Relaxed structures: Fm-3m Cu(111) on Fm-3m PtIn2(111)

13 cells of Cu(111) on 4 of PtIn2(111), with [4-1-3] along [10-1]; the film is strained by −0.8% and −0.8% in the plane and +0.5% along its normal. The learned potential PET-MAD placed the film on the substrate, for up to three pairs of terminations. DFT then relaxed up to 6 Å on each side of the interface, with the rest of the substrate held and the rest of the film rigid, and the same atoms of each slab alone.

The interface (Cu78In32Pt16), relaxed in r2SCAN+rVV10:
126
Lattice="9.0322 0 0 -4.5161 7.8221 0 0 0 38.4" pbc="T T F"
In 0.005 2.608 6.753
In 4.521 2.608 6.753
In -2.253 6.519 6.753
In 2.264 6.519 6.753
Pt 0.005 0 7.588
Pt 4.522 0 7.588
Pt -2.253 3.911 7.588
Pt 2.264 3.911 7.588
In 2.263 1.305 8.514
In 6.779 1.305 8.514
In 0.005 5.216 8.514
In 4.521 5.216 8.514
In 0.003 0.002 10.354
In 4.519 0.002 10.354
In -2.255 3.913 10.354
In 2.261 3.913 10.354
Pt 2.258 1.304 11.271
Pt 6.774 1.304 11.271
Pt 0 5.215 11.271
Pt 4.516 5.215 11.271
In 0 2.607 12.192
In 4.516 2.607 12.192
In -2.258 6.519 12.192
In 2.258 6.519 12.192
In 2.258 1.304 14.036
In 6.774 1.304 14.036
In 0 5.215 14.036
In 4.516 5.215 14.036
Pt 4.506 2.63 14.938
Pt -2.284 6.519 14.94
Pt 2.255 6.516 14.936
Pt -0.015 2.615 14.958
In 4.49 0.017 15.814
In 9.005 0.018 15.915
In 2.225 3.919 15.922
In 6.755 3.921 15.929
In -0.005 2.604 17.707
In 4.515 2.631 17.669
In -2.271 6.5 17.668
In 2.272 6.508 17.664
Pt 4.503 0.015 18.524
Pt -2.238 3.933 18.741
Pt 2.246 3.88 18.729
Pt 4.473 7.819 18.713
In 2.236 1.257 19.3
In 6.705 1.326 19.302
In 4.493 5.214 19.283
In 0.022 5.274 19.298
Cu 0.275 1.095 21.326
Cu 1.002 3.497 21.315
Cu -0.055 7.703 21.282
Cu 5.168 2.289 21.419
Cu -1.442 2.919 21.358
Cu 3.405 4.078 21.409
Cu 5.872 4.695 21.438
Cu 1.68 5.889 21.419
Cu -2.496 7.133 21.397
Cu 4.107 6.545 21.465
Cu 6.9 0.445 21.621
Cu -0.802 5.313 21.628
Cu 2.765 1.719 21.661
Cu 3.09 0.244 23.527
Cu 5.485 0.885 23.52
Cu 7.96 1.498 23.512
Cu 1.311 2.091 23.514
Cu 6.222 3.288 23.491
Cu -0.381 3.863 23.505
Cu 2.032 4.475 23.48
Cu 4.469 5.089 23.486
Cu -2.162 5.71 23.547
Cu 0.322 6.31 23.518
Cu 2.735 6.867 23.546
Cu -3.867 7.517 23.489
Cu 3.812 2.71 23.552
Cu 8.311 0.081 25.563
Cu 1.71 0.679 25.566
Cu 4.14 1.281 25.58
Cu 6.571 1.885 25.563
Cu -0.028 2.485 25.59
Cu 2.402 3.087 25.562
Cu 4.848 3.696 25.579
Cu -1.759 4.289 25.562
Cu 0.672 4.889 25.561
Cu 3.1 5.481 25.572
Cu -3.512 6.1 25.574
Cu -1.067 6.693 25.583
Cu 1.364 7.302 25.582
Cu 6.943 0.485 27.638
Cu 0.343 1.087 27.638
Cu 2.774 1.688 27.638
Cu 5.206 2.29 27.638
Cu -1.394 2.892 27.638
Cu 1.037 3.493 27.638
Cu 3.469 4.095 27.638
Cu 5.901 4.697 27.638
Cu -0.7 5.299 27.638
Cu 1.732 5.9 27.638
Cu 4.164 6.502 27.638
Cu -2.436 7.104 27.638
Cu -0.005 7.705 27.638
Cu 3.126 0.277 29.68
Cu 5.558 0.879 29.68
Cu 7.99 1.481 29.68
Cu 1.389 2.082 29.68
Cu 3.821 2.684 29.68
Cu 6.253 3.286 29.68
Cu -0.348 3.887 29.68
Cu 2.084 4.489 29.68
Cu 4.516 5.091 29.68
Cu -2.084 5.692 29.68
Cu 0.347 6.294 29.68
Cu 2.779 6.896 29.68
Cu -3.821 7.498 29.68
Cu 8.338 0.077 31.719
Cu 1.737 0.679 31.719
Cu 4.169 1.281 31.719
Cu 6.601 1.882 31.719
Cu 0 2.484 31.719
Cu 2.432 3.086 31.719
Cu 4.864 3.688 31.719
Cu -1.737 4.289 31.719
Cu 0.695 4.891 31.719
Cu 3.127 5.493 31.719
Cu -3.474 6.094 31.719
Cu -1.042 6.696 31.719
Cu 1.39 7.298 31.719

The strained slab of Fm-3m Cu(111) alone (Cu78), relaxed in r2SCAN+rVV10:
78
Lattice="9.0322 0 0 -4.5161 7.8221 0 0 0 24" pbc="T T F"
Cu 6.88 0.484 6.857
Cu 0.28 1.086 6.857
Cu 2.711 1.688 6.857
Cu 5.143 2.29 6.857
Cu -1.457 2.891 6.857
Cu 0.974 3.493 6.857
Cu 3.406 4.095 6.857
Cu 5.838 4.696 6.857
Cu -0.763 5.298 6.857
Cu 1.669 5.9 6.857
Cu 4.101 6.502 6.857
Cu -2.5 7.103 6.857
Cu -0.068 7.705 6.857
Cu 3.057 0.276 8.904
Cu 5.489 0.877 8.904
Cu 7.921 1.479 8.904
Cu 1.32 2.081 8.904
Cu 3.752 2.683 8.904
Cu 6.184 3.284 8.904
Cu -0.417 3.886 8.904
Cu 2.015 4.488 8.904
Cu 4.447 5.089 8.904
Cu -2.154 5.691 8.904
Cu 0.278 6.293 8.904
Cu 2.71 6.894 8.904
Cu -3.891 7.496 8.904
Cu 8.277 0.072 10.96
Cu 1.676 0.674 10.96
Cu 4.108 1.276 10.96
Cu 6.54 1.877 10.96
Cu -0.061 2.479 10.96
Cu 2.371 3.081 10.96
Cu 4.803 3.682 10.96
Cu -1.798 4.284 10.96
Cu 0.634 4.886 10.96
Cu 3.066 5.487 10.96
Cu 5.498 6.089 10.96
Cu -1.103 6.691 10.96
Cu 1.329 7.293 10.96
Cu 6.898 0.484 13.02
Cu 0.298 1.086 13.02
Cu 2.73 1.688 13.02
Cu 5.161 2.29 13.02
Cu -1.439 2.891 13.02
Cu 0.993 3.493 13.02
Cu 3.424 4.095 13.02
Cu 5.856 4.696 13.02
Cu -0.744 5.298 13.02
Cu 1.688 5.9 13.02
Cu 4.119 6.501 13.02
Cu -2.481 7.103 13.02
Cu -0.049 7.705 13.02
Cu 3.082 0.277 15.062
Cu 5.513 0.878 15.062
Cu 7.945 1.48 15.062
Cu 1.345 2.082 15.062
Cu 3.777 2.683 15.062
Cu 6.208 3.285 15.062
Cu -0.392 3.887 15.062
Cu 2.04 4.489 15.062
Cu 4.471 5.09 15.062
Cu -2.129 5.692 15.062
Cu 0.303 6.294 15.062
Cu 2.734 6.895 15.062
Cu -3.866 7.497 15.062
Cu 8.293 0.077 17.101
Cu 1.692 0.679 17.101
Cu 4.124 1.28 17.101
Cu 6.556 1.882 17.101
Cu -0.045 2.484 17.101
Cu 2.387 3.085 17.101
Cu 4.819 3.687 17.101
Cu -1.782 4.289 17.101
Cu 0.65 4.89 17.101
Cu 3.082 5.492 17.101
Cu -3.519 6.094 17.101
Cu -1.087 6.696 17.101
Cu 1.345 7.297 17.101
